Relaxed surfaces of LaRu2C2 (Fddd)

Miller indices refer to the conventional cell with roughly a = 6.1 Å, b = 9.2 Å, c = 9.9 Å. A slab's termination, or an adsorbate's site, needn't be the most stable one. Unless it was free, the lattice is the bulk crystal's, which may come from another functional.

A (111) slab with O added as an adsorbate (8 C, 4 La, 1 O and 8 Ru atoms), relaxed in r2SCAN with the first 11 atoms held:
21
Lattice="5.5471 0 0 -1.8024 5.5427 0 0 0 23.6722" pbc="T T F"
La 4.293 1.301 6.541
C 2.833 3.427 7.076
Ru 1.466 2.065 7.332
C 1.903 0.307 8.008
Ru -1.262 4.267 8.168
Ru 1.514 4.492 8.287
C 0.041 2.801 8.542
Ru 0.381 1.046 9.526
C 2.922 4.939 9.655
La 3.197 2.066 10.055
La 0.408 4.148 11.117
C 0.708 1.267 11.495
Ru 3.211 5.185 11.669
C 3.578 3.408 12.633
Ru 2.155 1.719 12.842
Ru -0.64 1.985 12.981
C 3.54 0.307 13.05
Ru 2.221 4.142 13.91
C 0.833 2.826 14.004
La -0.607 5.137 14.948
O 3 4.911 15.633

A (111) slab with O added as an adsorbate (8 C, 4 La, 1 O and 8 Ru atoms), relaxed in r2SCAN with the first 11 atoms held:
21
Lattice="5.5471 0 0 -1.8024 5.5427 0 0 0 23.6722" pbc="T T F"
La 4.293 1.301 6.541
C 2.833 3.427 7.076
Ru 1.466 2.065 7.332
C 1.903 0.307 8.008
Ru -1.262 4.267 8.168
Ru 1.514 4.492 8.287
C 0.041 2.801 8.542
Ru 0.381 1.046 9.526
C 2.922 4.939 9.655
La 3.197 2.066 10.055
La 0.408 4.148 11.117
C 0.638 1.317 11.522
Ru 3.23 5.171 11.638
C 3.546 3.417 12.664
Ru 2.093 1.71 12.847
Ru 4.849 1.947 12.997
C 3.472 0.338 13.076
Ru 2.097 4.138 13.83
C 0.819 2.503 14.391
La -0.812 5.029 14.76
O 0.708 1.791 15.476

A (111) slab (8 C, 4 La and 8 Ru atoms), relaxed in r2SCAN with the first 11 atoms held:
20
Lattice="5.5471 0 0 -1.8024 5.5427 0 0 0 23.6722" pbc="T T F"
La 4.293 1.301 6.541
C 2.833 3.427 7.076
Ru 1.466 2.065 7.332
C 1.903 0.307 8.008
Ru -1.262 4.267 8.168
Ru 1.514 4.492 8.287
C 0.041 2.801 8.542
Ru 0.381 1.046 9.526
C 2.922 4.939 9.655
La 3.197 2.066 10.055
La 0.408 4.148 11.117
C 0.683 1.276 11.517
Ru 3.224 5.169 11.647
C 3.564 3.414 12.632
Ru 2.092 1.719 12.886
Ru 4.868 1.949 13.004
C 3.506 0.366 13.17
Ru 2.137 4.147 13.84
C 0.774 2.781 14.101
La -0.688 4.915 14.631
